Relaxed structures from a DFT study of the hcp Ru(0001) / 7.3 Cl atoms per nm² / CsCl-type NiAl(110) junction

They can include metastable forms and reference structures, such as a clean host or a free molecule. Learned potentials proposed many of the starting structures, and made any amorphous part.

The stack (Al35Cl6Ni35Ru65), relaxed in r2SCAN under constraints:
141
Lattice="7.0848 0 0 2.4468 11.5406 0 0 0 35" pbc="T T F"
Ru 3.029 0.592 6.5
Ru 0.493 1.479 6.5
Ru 5.041 2.367 6.5
Ru 2.504 3.255 6.5
Ru 7.052 4.143 6.5
Ru 4.515 5.03 6.5
Ru 1.979 5.918 6.5
Ru 6.527 6.806 6.5
Ru 3.99 7.694 6.5
Ru 8.538 8.581 6.5
Ru 6.001 9.469 6.5
Ru 3.465 10.357 6.5
Ru 8.013 11.244 6.5
Ru 0.003 0 8.635
Ru 4.551 0.888 8.635
Ru 2.014 1.776 8.635
Ru 6.562 2.663 8.635
Ru 4.026 3.551 8.635
Ru 1.489 4.439 8.635
Ru 6.037 5.327 8.635
Ru 3.5 6.214 8.635
Ru 8.048 7.102 8.635
Ru 5.512 7.99 8.635
Ru 2.975 8.878 8.635
Ru 7.523 9.765 8.635
Ru 4.986 10.653 8.635
Ru 3.024 0.59 10.766
Ru 0.488 1.483 10.774
Ru 5.037 2.364 10.759
Ru 2.495 3.258 10.767
Ru 7.05 4.141 10.771
Ru 4.51 5.04 10.77
Ru 1.978 5.926 10.773
Ru 6.528 6.816 10.779
Ru 3.994 7.701 10.777
Ru 8.54 8.584 10.778
Ru 6.003 9.471 10.777
Ru 3.468 10.352 10.776
Ru 8.01 11.241 10.769
Ru 4.539 0.882 12.899
Ru 2.009 1.784 12.915
Ru 6.553 2.663 12.925
Ru 4.018 3.558 12.876
Ru 1.484 4.437 12.915
Ru 6.034 5.339 12.881
Ru 3.506 6.224 12.923
Ru 8.05 7.113 12.931
Ru 5.518 7.986 12.949
Ru 2.977 8.871 12.936
Ru 4.983 10.658 12.938
Ru 9.529 11.532 12.922
Ru 7.524 9.753 12.956
Ru 4.973 2.406 14.941
Ru 3.012 0.627 14.968
Ru 0.501 1.453 14.974
Ru 2.49 3.28 14.957
Ru 7.033 4.148 15.02
Ru 4.53 5.017 15.01
Ru 1.993 5.928 15.003
Ru 6.551 6.767 15.034
Ru 3.998 7.658 15.023
Ru 8.573 8.579 15.041
Ru 5.982 9.507 15.007
Ru 3.472 10.354 14.953
Ru 8.017 11.265 14.955
Cl 6.53 0.521 17.085
Al 6.318 2.83 17.145
Ni 3.918 3.606 17.108
Al 1.4 4.44 17.136
Ni 8.066 6.927 17.144
Al 3.509 6.141 17.211
Al 5.663 7.66 17.238
Ni 6.025 5.24 17.259
Cl 5.492 9.847 17.39
Cl 3.299 1.413 17.517
Cl 8.847 8.943 17.714
Al 2.433 2.647 19.191
Ni 7.325 3.641 19.204
Al 4.952 4.114 19.243
Ni 2.61 4.993 19.235
Al 7.337 6.058 19.226
Ni 2.418 7.472 19.245
Ni 4.867 6.545 19.279
Cl 3.602 11.451 19.413
Cl 7.163 11.051 19.66
Al 6.175 2.449 21.146
Ni 1.451 1.597 21.176
Ni 3.746 3.197 21.198
Ni 6.181 4.964 21.227
Al 6.164 7.424 21.21
Al 8.634 8.875 21.185
Al 3.803 0.829 21.3
Al 1.409 4.055 21.273
Al 3.785 5.685 21.254
Ni 1.469 6.471 21.309
Ni 3.84 8.072 21.273
Al 3.934 10.461 21.324
Ni 6.306 9.807 21.44
Ni 8.609 11.389 21.439
Ni 5.012 1.603 23.241
Al 4.991 4.04 23.234
Ni 7.415 8.166 23.247
Ni 2.659 9.791 23.243
Ni 5.075 11.455 23.233
Al 0.28 0.753 23.255
Al 2.599 2.392 23.256
Ni 7.325 3.222 23.266
Ni 2.63 4.84 23.261
Al 7.361 5.694 23.276
Ni 5.026 6.484 23.261
Al 2.673 7.318 23.285
Al 5.042 8.947 23.281
Al 7.42 10.65 23.342
Al 3.793 0.744 25.278
Ni 1.438 1.569 25.278
Al 6.167 2.393 25.278
Ni 3.812 3.217 25.278
Al 1.456 4.041 25.278
Ni 6.185 4.866 25.278
Al 3.83 5.69 25.278
Ni 1.474 6.514 25.278
Al 6.204 7.339 25.278
Ni 3.848 8.163 25.278
Al 8.577 8.987 25.278
Ni 6.222 9.812 25.278
Al 3.866 10.636 25.278
Ni 8.596 11.46 25.278
Al 0.251 0.744 27.295
Ni 4.98 1.569 27.295
Al 2.625 2.393 27.295
Ni 7.354 3.217 27.295
Al 4.998 4.041 27.295
Ni 2.643 4.866 27.295
Al 7.372 5.69 27.295
Ni 5.017 6.514 27.295
Al 2.661 7.339 27.295
Ni 7.39 8.163 27.295
Al 5.035 8.987 27.295
Ni 2.679 9.812 27.295
Al 7.409 10.636 27.295
Ni 5.053 11.46 27.295

The stack (Al35Cl6Ni35Ru65), relaxed in r2SCAN under constraints:
141
Lattice="7.0848 0 0 2.4468 11.5406 0 0 0 35" pbc="T T F"
Ru 3.029 0.592 6.5
Ru 0.493 1.479 6.5
Ru 5.041 2.367 6.5
Ru 2.504 3.255 6.5
Ru 7.052 4.143 6.5
Ru 4.515 5.03 6.5
Ru 1.979 5.918 6.5
Ru 6.527 6.806 6.5
Ru 3.99 7.694 6.5
Ru 8.538 8.581 6.5
Ru 6.001 9.469 6.5
Ru 3.465 10.357 6.5
Ru 8.013 11.244 6.5
Ru 0.003 0 8.635
Ru 4.551 0.888 8.635
Ru 2.014 1.776 8.635
Ru 6.562 2.663 8.635
Ru 4.026 3.551 8.635
Ru 1.489 4.439 8.635
Ru 6.037 5.327 8.635
Ru 3.5 6.214 8.635
Ru 8.048 7.102 8.635
Ru 5.512 7.99 8.635
Ru 2.975 8.878 8.635
Ru 7.523 9.765 8.635
Ru 4.986 10.653 8.635
Ru 3.027 0.6 10.772
Ru 0.492 1.478 10.773
Ru 5.041 2.373 10.776
Ru 2.506 3.261 10.774
Ru 7.056 4.148 10.769
Ru 4.517 5.037 10.78
Ru 1.982 5.915 10.78
Ru 6.529 6.801 10.774
Ru 3.982 7.686 10.771
Ru 8.537 8.583 10.772
Ru 5.993 9.474 10.764
Ru 3.454 10.368 10.77
Ru 8.007 11.248 10.77
Ru 7.071 0.008 12.926
Ru 4.539 0.892 12.894
Ru 2.016 1.768 12.916
Ru 6.567 2.682 12.905
Ru 4.039 3.556 12.943
Ru 1.484 4.444 12.944
Ru 6.049 5.31 12.938
Ru 3.494 6.198 12.946
Ru 8.059 7.086 12.929
Ru 5.5 7.974 12.898
Ru 2.978 8.892 12.907
Ru 7.517 9.782 12.903
Ru 4.962 10.681 12.905
Ru 6.541 6.816 14.948
Ru 3.959 7.723 14.941
Ru 8.513 8.603 14.923
Ru 6.002 9.49 14.916
Ru 3.046 0.587 15.004
Ru 0.484 1.479 15.021
Ru 5.08 2.341 15.034
Ru 2.522 3.24 14.993
Ru 7.076 4.118 15.036
Ru 4.551 5.076 15.039
Ru 1.981 5.878 15.037
Ru 3.455 10.362 15.009
Ru 7.952 11.267 15.009
Cl 7.027 8.372 16.792
Cl 3.857 9.05 16.969
Al 1.915 1.666 17.143
Al 4.144 3.372 17.126
Al 6.678 0.154 17.203
Ni 4.332 0.856 17.207
Ni 6.605 2.62 17.211
Ni 1.694 4.116 17.164
Cl 5.064 5.719 17.454
Cl 1.841 6.274 17.737
Cl 8.792 9.055 19.142
Al 2.994 0.174 19.192
Ni 0.685 1.074 19.23
Al 5.357 1.868 19.2
Ni 2.958 2.72 19.17
Al 7.669 3.523 19.217
Ni 5.276 4.247 19.235
Al 2.989 5.132 19.298
Ni 7.837 11.055 19.31
Cl 5.511 8.175 19.47
Ni 4.151 1.058 21.222
Al 1.798 1.922 21.235
Ni 6.516 2.767 21.228
Al 4.146 3.518 21.243
Al 6.479 5.23 21.167
Al 4.14 8.544 21.246
Al 6.552 0.301 21.251
Ni 1.761 4.392 21.257
Ni 4.067 5.959 21.329
Al 1.779 6.847 21.269
Ni 8.888 9.35 21.315
Al 6.535 10.166 21.254
Ni 4.225 11.03 21.311
Ni 6.546 7.646 21.43
Ni 2.993 7.687 23.244
Ni 5.35 9.343 23.245
Al 2.951 0.279 23.276
Ni 0.604 1.109 23.285
Al 5.319 1.913 23.257
Ni 2.949 2.746 23.267
Al 7.669 3.573 23.264
Ni 5.308 4.378 23.264
Al 2.943 5.2 23.299
Ni 7.658 6.044 23.251
Al 5.314 6.846 23.286
Al 7.725 8.524 23.295
Al 3.008 10.177 23.27
Ni 7.755 10.992 23.265
Al 6.478 0.265 25.283
Ni 4.122 1.089 25.283
Al 1.767 1.914 25.283
Ni 6.496 2.738 25.283
Al 4.141 3.562 25.283
Ni 1.785 4.387 25.283
Al 6.514 5.211 25.283
Ni 4.159 6.035 25.283
Al 1.803 6.86 25.283
Ni 6.533 7.684 25.283
Al 4.177 8.508 25.283
Ni 8.906 9.333 25.283
Al 6.551 10.157 25.283
Ni 4.195 10.981 25.283
Al 2.935 0.265 27.3
Ni 0.58 1.089 27.3
Al 5.309 1.914 27.3
Ni 2.954 2.738 27.3
Al 7.683 3.562 27.3
Ni 5.327 4.387 27.3
Al 2.972 5.211 27.3
Ni 7.701 6.035 27.3
Al 5.346 6.86 27.3
Ni 2.99 7.684 27.3
Al 7.72 8.508 27.3
Ni 5.364 9.333 27.3
Al 3.008 10.157 27.3
Ni 7.738 10.981 27.3

The stack (Al36Cl6Ni36Ru65), relaxed in r2SCAN under constraints:
143
Lattice="7.0848 0 0 2.4468 11.5406 0 0 0 35" pbc="T T F"
Ru 3.029 0.592 6.5
Ru 0.493 1.479 6.5
Ru 5.041 2.367 6.5
Ru 2.504 3.255 6.5
Ru 7.052 4.143 6.5
Ru 4.515 5.03 6.5
Ru 1.979 5.918 6.5
Ru 6.527 6.806 6.5
Ru 3.99 7.694 6.5
Ru 8.538 8.581 6.5
Ru 6.001 9.469 6.5
Ru 3.465 10.357 6.5
Ru 8.013 11.244 6.5
Ru 0.003 0 8.635
Ru 4.551 0.888 8.635
Ru 2.014 1.776 8.635
Ru 6.562 2.663 8.635
Ru 4.026 3.551 8.635
Ru 1.489 4.439 8.635
Ru 6.037 5.327 8.635
Ru 3.5 6.214 8.635
Ru 8.048 7.102 8.635
Ru 5.512 7.99 8.635
Ru 2.975 8.878 8.635
Ru 7.523 9.765 8.635
Ru 4.986 10.653 8.635
Ru 3.029 0.59 10.783
Ru 0.496 1.479 10.784
Ru 5.04 2.359 10.778
Ru 2.503 3.25 10.776
Ru 7.052 4.137 10.763
Ru 4.512 5.027 10.759
Ru 1.974 5.913 10.762
Ru 6.521 6.81 10.759
Ru 3.985 7.703 10.765
Ru 8.532 8.593 10.77
Ru 5.996 9.479 10.773
Ru 3.461 10.368 10.788
Ru 8.012 11.241 10.788
Ru 7.071 0.001 12.949
Ru 4.549 0.881 12.924
Ru 2.02 1.757 12.941
Ru 6.576 2.681 12.924
Ru 4.029 3.553 12.922
Ru 1.486 4.44 12.919
Ru 6.041 5.315 12.883
Ru 3.496 6.208 12.882
Ru 8.042 7.093 12.88
Ru 5.514 7.994 12.891
Ru 2.965 8.903 12.917
Ru 4.981 10.664 12.945
Ru 7.495 9.78 12.959
Ru 4.521 5.049 14.931
Ru 1.987 5.916 14.942
Ru 6.513 6.794 14.918
Ru 3.964 7.681 14.925
Ru 8.553 8.6 14.947
Ru 0.494 1.519 15.039
Ru 5.076 2.36 15.004
Ru 2.503 3.283 15.009
Ru 7.05 4.171 14.985
Ru 3.435 10.391 15.033
Ru 3.032 0.584 15.053
Ru 5.921 9.463 15.067
Ru 7.985 11.236 15.118
Cl 2.562 7.464 16.946
Al 4.143 3.611 16.985
Cl 6.12 7.913 16.991
Al 1.951 1.973 17.182
Ni 6.535 2.805 17.216
Ni 2.236 9.724 17.184
Al 6.76 0.459 17.277
Ni 4.368 1.219 17.297
Al 6.918 10.284 17.344
Ni 4.551 11.04 17.267
Cl 7.064 4.952 17.858
Cl 3.467 4.958 18.568
Al 3.162 0.453 19.327
Ni 0.798 1.381 19.314
Al 5.507 2.07 19.332
Al 3.236 10.387 19.319
Ni 3.087 2.85 19.363
Ni 8.006 11.131 19.35
Al 0.815 3.735 19.493
Ni 5.583 9.671 19.477
Cl 4.671 7.445 19.563
Cl 8.022 7.4 19.629
Al 6.694 0.501 21.365
Ni 4.353 1.354 21.363
Al 1.993 2.09 21.413
Ni 6.682 2.982 21.409
Al 4.331 3.806 21.387
Al 6.805 10.414 21.393
Ni 4.384 11.193 21.39
Al 6.74 5.396 21.514
Al 2.069 6.986 21.501
Al 4.383 8.784 21.472
Ni 2.085 9.631 21.514
Ni 1.954 4.514 21.556
Ni 4.436 6.262 21.563
Ni 6.785 7.947 21.556
Al 3.168 0.475 23.42
Ni 0.793 1.284 23.42
Al 5.52 2.125 23.433
Ni 3.217 7.913 23.425
Ni 5.624 9.55 23.446
Ni 7.974 11.211 23.446
Ni 3.161 2.938 23.459
Al 0.799 3.74 23.488
Ni 5.528 4.592 23.463
Al 3.207 5.405 23.461
Ni 7.937 6.235 23.473
Al 5.587 7.086 23.484
Al 7.965 8.732 23.465
Al 3.248 10.391 23.469
Al 6.711 0.467 25.467
Ni 4.355 1.292 25.467
Al 2 2.116 25.467
Ni 6.729 2.94 25.467
Al 4.373 3.764 25.467
Ni 2.018 4.589 25.467
Al 6.747 5.413 25.467
Ni 4.392 6.237 25.467
Al 2.036 7.062 25.467
Ni 6.766 7.886 25.467
Al 4.41 8.71 25.467
Ni 2.054 9.535 25.467
Al 6.784 10.359 25.467
Ni 4.428 11.183 25.467
Al 3.168 0.467 27.484
Ni 0.813 1.292 27.484
Al 5.542 2.116 27.484
Ni 3.187 2.94 27.484
Al 0.831 3.764 27.484
Ni 5.56 4.589 27.484
Al 3.205 5.413 27.484
Ni 7.934 6.237 27.484
Al 5.579 7.062 27.484
Ni 3.223 7.886 27.484
Al 7.952 8.71 27.484
Ni 5.597 9.535 27.484
Al 3.241 10.359 27.484
Ni 7.971 11.183 27.484

The stack (Al35Cl6Ni35Ru65), relaxed in r2SCAN under constraints:
141
Lattice="7.0848 0 0 2.4468 11.5406 0 0 0 35" pbc="T T F"
Ru 3.029 0.592 6.5
Ru 0.493 1.479 6.5
Ru 5.041 2.367 6.5
Ru 2.504 3.255 6.5
Ru 7.052 4.143 6.5
Ru 4.515 5.03 6.5
Ru 1.979 5.918 6.5
Ru 6.527 6.806 6.5
Ru 3.99 7.694 6.5
Ru 8.538 8.581 6.5
Ru 6.001 9.469 6.5
Ru 3.465 10.357 6.5
Ru 8.013 11.244 6.5
Ru 0.003 0 8.635
Ru 4.551 0.888 8.635
Ru 2.014 1.776 8.635
Ru 6.562 2.663 8.635
Ru 4.026 3.551 8.635
Ru 1.489 4.439 8.635
Ru 6.037 5.327 8.635
Ru 3.5 6.214 8.635
Ru 8.048 7.102 8.635
Ru 5.512 7.99 8.635
Ru 2.975 8.878 8.635
Ru 7.523 9.765 8.635
Ru 4.986 10.653 8.635
Ru 3.029 0.586 10.784
Ru 0.494 1.477 10.78
Ru 5.043 2.37 10.773
Ru 2.509 3.253 10.771
Ru 7.053 4.14 10.776
Ru 4.513 5.027 10.772
Ru 1.983 5.916 10.759
Ru 6.519 6.807 10.769
Ru 3.994 7.695 10.757
Ru 8.53 8.591 10.764
Ru 5.997 9.481 10.77
Ru 3.463 10.365 10.781
Ru 8.014 11.255 10.776
Ru 0.003 0.002 12.944
Ru 4.546 0.882 12.931
Ru 2.02 1.794 12.913
Ru 6.577 2.656 12.939
Ru 4.026 3.557 12.931
Ru 1.508 4.422 12.915
Ru 6.027 5.322 12.918
Ru 3.518 6.213 12.911
Ru 8.037 7.101 12.885
Ru 5.502 8.003 12.912
Ru 2.973 8.876 12.889
Ru 7.51 9.793 12.91
Ru 4.959 10.659 12.955
Ru 1.977 5.906 14.912
Ru 6.532 6.811 14.924
Ru 3.983 7.688 14.932
Ru 8.514 8.587 14.905
Ru 0.529 1.473 15.041
Ru 5.058 2.375 14.99
Ru 2.523 3.241 15.027
Ru 7.072 4.179 15.005
Ru 4.504 5.028 15.014
Ru 6.022 9.468 14.977
Ru 8.01 11.269 15.017
Ru 3.02 0.6 15.057
Ru 3.389 10.355 15.144
Cl 2.799 8.601 16.845
Cl 7.653 5.705 16.888
Al 6.729 2.694 17.136
Ni 4.266 3.404 17.14
Ni 6.899 0.214 17.248
Al 4.472 1.003 17.154
Ni 2.055 1.937 17.222
Cl 6.138 9.148 17.349
Al 4.665 10.989 17.293
Cl 4.394 5.61 17.515
Al 0.807 1.25 19.23
Ni 5.475 2.093 19.191
Al 3.086 2.956 19.201
Ni 7.767 3.599 19.248
Al 5.533 4.514 19.228
Al 7.978 11.113 19.228
Ni 3.209 0.499 19.288
Cl 8.023 7.587 19.425
Cl 4.311 7.824 19.438
Ni 3.284 10.47 19.374
Al 1.909 4.664 21.132
Ni 4.287 3.857 21.218
Al 4.306 6.291 21.205
Al 6.673 8.014 21.231
Ni 6.646 0.53 21.262
Al 4.315 1.382 21.258
Ni 1.958 2.187 21.26
Al 6.659 2.96 21.254
Ni 6.601 5.385 21.294
Al 9.045 9.619 21.276
Ni 6.74 10.481 21.313
Al 4.426 11.293 21.278
Ni 1.926 7.086 21.44
Ni 4.305 8.905 21.353
Ni 3.099 5.51 23.213
Ni 5.503 7.14 23.194
Ni 3.122 0.578 23.288
Al 0.748 1.368 23.272
Ni 5.462 2.213 23.279
Al 3.109 3.045 23.26
Ni 7.834 3.829 23.252
Al 5.466 4.663 23.281
Al 7.821 6.291 23.284
Al 3.154 7.971 23.287
Ni 7.864 8.794 23.25
Al 5.531 9.637 23.287
Ni 3.184 10.442 23.27
Al 7.911 11.276 23.285
Ni 6.638 0.553 25.28
Al 4.282 1.378 25.28
Ni 1.927 2.202 25.28
Al 6.656 3.026 25.28
Ni 4.301 3.851 25.28
Al 1.945 4.675 25.28
Ni 6.674 5.499 25.28
Al 4.319 6.324 25.28
Ni 1.963 7.148 25.28
Al 6.693 7.972 25.28
Ni 4.337 8.796 25.28
Al 9.066 9.621 25.28
Ni 6.711 10.445 25.28
Al 4.355 11.269 25.28
Ni 3.096 0.553 27.297
Al 0.74 1.378 27.297
Ni 5.469 2.202 27.297
Al 3.114 3.026 27.297
Ni 7.843 3.851 27.297
Al 5.488 4.675 27.297
Ni 3.132 5.499 27.297
Al 7.861 6.324 27.297
Ni 5.506 7.148 27.297
Al 3.15 7.972 27.297
Ni 7.88 8.796 27.297
Al 5.524 9.621 27.297
Ni 3.169 10.445 27.297
Al 7.898 11.269 27.297

The stack (Al35Cl6Ni35Ru65), relaxed in r2SCAN under constraints:
141
Lattice="7.0848 0 0 2.4468 11.5406 0 0 0 35" pbc="T T F"
Ru 3.029 0.592 6.5
Ru 0.493 1.479 6.5
Ru 5.041 2.367 6.5
Ru 2.504 3.255 6.5
Ru 7.052 4.143 6.5
Ru 4.515 5.03 6.5
Ru 1.979 5.918 6.5
Ru 6.527 6.806 6.5
Ru 3.99 7.694 6.5
Ru 8.538 8.581 6.5
Ru 6.001 9.469 6.5
Ru 3.465 10.357 6.5
Ru 8.013 11.244 6.5
Ru 0.003 0 8.635
Ru 4.551 0.888 8.635
Ru 2.014 1.776 8.635
Ru 6.562 2.663 8.635
Ru 4.026 3.551 8.635
Ru 1.489 4.439 8.635
Ru 6.037 5.327 8.635
Ru 3.5 6.214 8.635
Ru 8.048 7.102 8.635
Ru 5.512 7.99 8.635
Ru 2.975 8.878 8.635
Ru 7.523 9.765 8.635
Ru 4.986 10.653 8.635
Ru 3.03 0.596 10.774
Ru 0.488 1.476 10.766
Ru 5.04 2.373 10.778
Ru 2.495 3.258 10.771
Ru 7.046 4.147 10.768
Ru 4.512 5.034 10.774
Ru 1.979 5.924 10.769
Ru 6.527 6.808 10.764
Ru 3.992 7.699 10.774
Ru 8.541 8.591 10.773
Ru 6.005 9.474 10.771
Ru 3.466 10.364 10.78
Ru 8.016 11.244 10.782
Ru 7.081 0.003 12.939
Ru 4.555 0.887 12.933
Ru 1.996 1.785 12.931
Ru 6.567 2.672 12.918
Ru 4.008 3.563 12.92
Ru 1.47 4.458 12.909
Ru 6.027 5.316 12.928
Ru 3.492 6.228 12.895
Ru 8.06 7.097 12.916
Ru 5.511 8.007 12.904
Ru 2.985 8.872 12.927
Ru 7.522 9.757 12.929
Ru 5.005 10.649 12.929
Ru 3.027 0.624 14.951
Ru 0.459 1.497 14.962
Ru 5.024 2.413 14.95
Ru 2.484 3.284 14.998
Ru 7.005 4.16 14.987
Ru 4.474 5.056 15.007
Ru 1.984 5.919 15.027
Ru 6.518 6.81 14.986
Ru 4.028 7.68 15.048
Ru 8.577 8.545 14.993
Ru 6.006 9.427 15.013
Ru 3.503 10.389 14.983
Ru 8.016 11.237 15.003
Cl 3.559 2.238 16.877
Ni 1.24 4.626 17.095
Ni 7.56 9.371 17.106
Al 5.745 5.355 17.174
Ni 3.402 6.211 17.245
Al 8.022 7.023 17.18
Ni 5.605 7.819 17.2
Al 3.09 8.732 17.203
Cl 3.964 10.825 17.311
Cl 7.858 11.475 17.322
Cl 0.575 2.588 17.823
Al 2.134 5.434 19.248
Ni 6.834 6.246 19.248
Ni 2.04 7.861 19.248
Ni 4.537 4.883 19.334
Al 4.443 7.295 19.251
Al 6.85 8.733 19.271
Al 6.678 3.829 19.404
Cl 3.291 0.457 19.545
Cl 7.014 0.325 19.725
Al 3.274 3.885 21.237
Al 3.232 8.852 21.228
Ni 7.959 4.67 21.298
Al 5.616 5.588 21.347
Ni 3.277 6.386 21.283
Al 7.993 7.145 21.296
Ni 5.637 8.048 21.303
Al 5.651 10.476 21.3
Al 5.544 0.66 21.41
Al 0.855 2.257 21.423
Ni 5.596 3.137 21.442
Ni 7.929 9.567 21.435
Ni 3.199 1.488 21.526
Ni 3.316 11.259 21.628
Al 2.083 5.543 23.328
Al 4.434 7.213 23.342
Ni 2.078 7.991 23.344
Ni 4.439 9.679 23.326
Ni 6.836 11.297 23.337
Al 2.051 0.615 23.437
Ni 6.753 1.436 23.396
Al 4.415 2.282 23.404
Ni 2.09 3.097 23.354
Al 6.795 3.922 23.39
Ni 4.435 4.749 23.358
Ni 6.81 6.379 23.353
Al 6.796 8.823 23.385
Al 9.153 10.455 23.409
Al 5.576 0.607 25.383
Ni 3.221 1.431 25.383
Al 0.865 2.255 25.383
Ni 5.594 3.079 25.383
Al 3.239 3.904 25.383
Ni 7.968 4.728 25.383
Al 5.613 5.552 25.383
Ni 3.257 6.377 25.383
Al 7.986 7.201 25.383
Ni 5.631 8.025 25.383
Al 3.275 8.85 25.383
Ni 8.005 9.674 25.383
Al 5.649 10.498 25.383
Ni 3.294 11.323 25.383
Al 2.034 0.607 27.401
Ni 6.763 1.431 27.401
Al 4.408 2.255 27.401
Ni 2.052 3.079 27.401
Al 6.781 3.904 27.401
Ni 4.426 4.728 27.401
Al 2.07 5.552 27.401
Ni 6.8 6.377 27.401
Al 4.444 7.201 27.401
Ni 2.089 8.025 27.401
Al 6.818 8.85 27.401
Ni 4.462 9.674 27.401
Al 9.192 10.498 27.401
Ni 6.836 11.323 27.401

The stack (Al35Cl6Ni35Ru66), relaxed in r2SCAN under constraints:
142
Lattice="7.0848 0 0 2.4468 11.5406 0 0 0 35" pbc="T T F"
Ru 3.029 0.592 6.5
Ru 0.493 1.479 6.5
Ru 5.041 2.367 6.5
Ru 2.504 3.255 6.5
Ru 7.052 4.143 6.5
Ru 4.515 5.03 6.5
Ru 1.979 5.918 6.5
Ru 6.527 6.806 6.5
Ru 3.99 7.694 6.5
Ru 8.538 8.581 6.5
Ru 6.001 9.469 6.5
Ru 3.465 10.357 6.5
Ru 8.013 11.244 6.5
Ru 0.003 0 8.635
Ru 4.551 0.888 8.635
Ru 2.014 1.776 8.635
Ru 6.562 2.663 8.635
Ru 4.026 3.551 8.635
Ru 1.489 4.439 8.635
Ru 6.037 5.327 8.635
Ru 3.5 6.214 8.635
Ru 8.048 7.102 8.635
Ru 5.512 7.99 8.635
Ru 2.975 8.878 8.635
Ru 7.523 9.765 8.635
Ru 4.986 10.653 8.635
Ru 3.023 0.594 10.775
Ru 0.484 1.481 10.77
Ru 5.035 2.368 10.779
Ru 2.503 3.262 10.772
Ru 7.053 4.145 10.763
Ru 4.516 5.03 10.777
Ru 1.979 5.921 10.775
Ru 6.525 6.805 10.77
Ru 3.988 7.693 10.769
Ru 8.54 8.58 10.779
Ru 5.999 9.47 10.761
Ru 3.457 10.353 10.762
Ru 8.008 11.25 10.78
Ru 4.535 0.882 12.942
Ru 2.004 1.792 12.901
Ru 6.558 2.658 12.924
Ru 4.008 3.561 12.907
Ru 1.499 4.427 12.917
Ru 6.034 5.328 12.912
Ru 3.512 6.205 12.929
Ru 8.057 7.09 12.923
Ru 5.521 7.987 12.912
Ru 2.962 8.874 12.932
Ru 7.51 9.769 12.924
Ru 4.962 10.646 12.906
Ru 2.448 11.535 12.916
Ru 2.958 0.577 14.984
Ru 0.471 1.481 14.995
Ru 5.037 2.382 15.027
Ru 7.071 4.156 14.996
Ru 4.536 5.009 15.043
Ru 2.016 5.856 15.003
Ru 6.499 6.759 14.996
Ru 4.014 7.731 14.981
Ru 8.533 8.588 15.017
Ru 6.007 9.499 14.966
Ru 3.435 10.376 14.956
Ru 8.013 11.27 14.975
Ru 2.501 3.233 15.071
Al 4.109 1.241 17.043
Ru 8.04 6.851 17.073
Cl 7.313 9.052 17.053
Ni 1.781 1.886 17.172
Al 6.454 2.883 17.169
Ni 1.471 4.363 17.156
Ni 6.1 5.285 17.171
Al 3.485 5.984 17.193
Ni 4.004 3.593 17.277
Cl 4.068 8.165 17.349
Cl 3.704 11.363 18.083
Cl 7.45 11.538 18.592
Al 2.684 2.883 19.249
Ni 7.397 3.615 19.31
Al 4.998 4.637 19.289
Ni 2.567 5.238 19.322
Al 7.348 6.053 19.283
Ni 5.132 2.188 19.359
Al 0.309 1.261 19.483
Cl 2.182 8.795 19.699
Cl 5.633 9.201 19.763
Ni 3.817 3.736 21.311
Al 3.818 6.211 21.306
Al 3.846 1.302 21.387
Ni 1.493 2.136 21.388
Al 6.19 3.016 21.393
Al 1.474 4.594 21.378
Ni 6.211 5.454 21.353
Ni 8.534 7.028 21.366
Ni 6.224 0.61 21.545
Al 6.222 7.833 21.455
Al 8.539 9.745 21.537
Al 3.877 11.272 21.534
Ni 3.845 8.765 21.559
Ni 6.186 10.428 21.615
Ni 5.021 2.176 23.445
Al 2.664 2.985 23.416
Ni 7.383 3.82 23.415
Al 5.003 4.626 23.394
Ni 2.655 5.448 23.425
Al 7.393 6.257 23.421
Ni 4.987 7.077 23.39
Al 2.65 7.903 23.426
Ni 7.399 8.73 23.404
Ni 2.653 0.513 23.46
Al 0.299 1.365 23.482
Al 5.045 9.544 23.497
Ni 2.711 10.392 23.476
Al 7.427 11.254 23.477
Ni 6.171 0.501 25.453
Al 3.815 1.325 25.453
Ni 1.46 2.149 25.453
Al 6.189 2.974 25.453
Ni 3.833 3.798 25.453
Al 1.478 4.622 25.453
Ni 6.207 5.447 25.453
Al 3.852 6.271 25.453
Ni 8.581 7.095 25.453
Al 6.225 7.92 25.453
Ni 3.87 8.744 25.453
Al 8.599 9.568 25.453
Ni 6.244 10.393 25.453
Al 3.888 11.217 25.453
Ni 2.628 0.501 27.47
Al 7.357 1.325 27.47
Ni 5.002 2.149 27.47
Al 2.646 2.974 27.47
Ni 7.376 3.798 27.47
Al 5.02 4.622 27.47
Ni 2.665 5.447 27.47
Al 7.394 6.271 27.47
Ni 5.038 7.095 27.47
Al 2.683 7.92 27.47
Ni 7.412 8.744 27.47
Al 5.057 9.568 27.47
Ni 2.701 10.393 27.47
Al 7.43 11.217 27.47
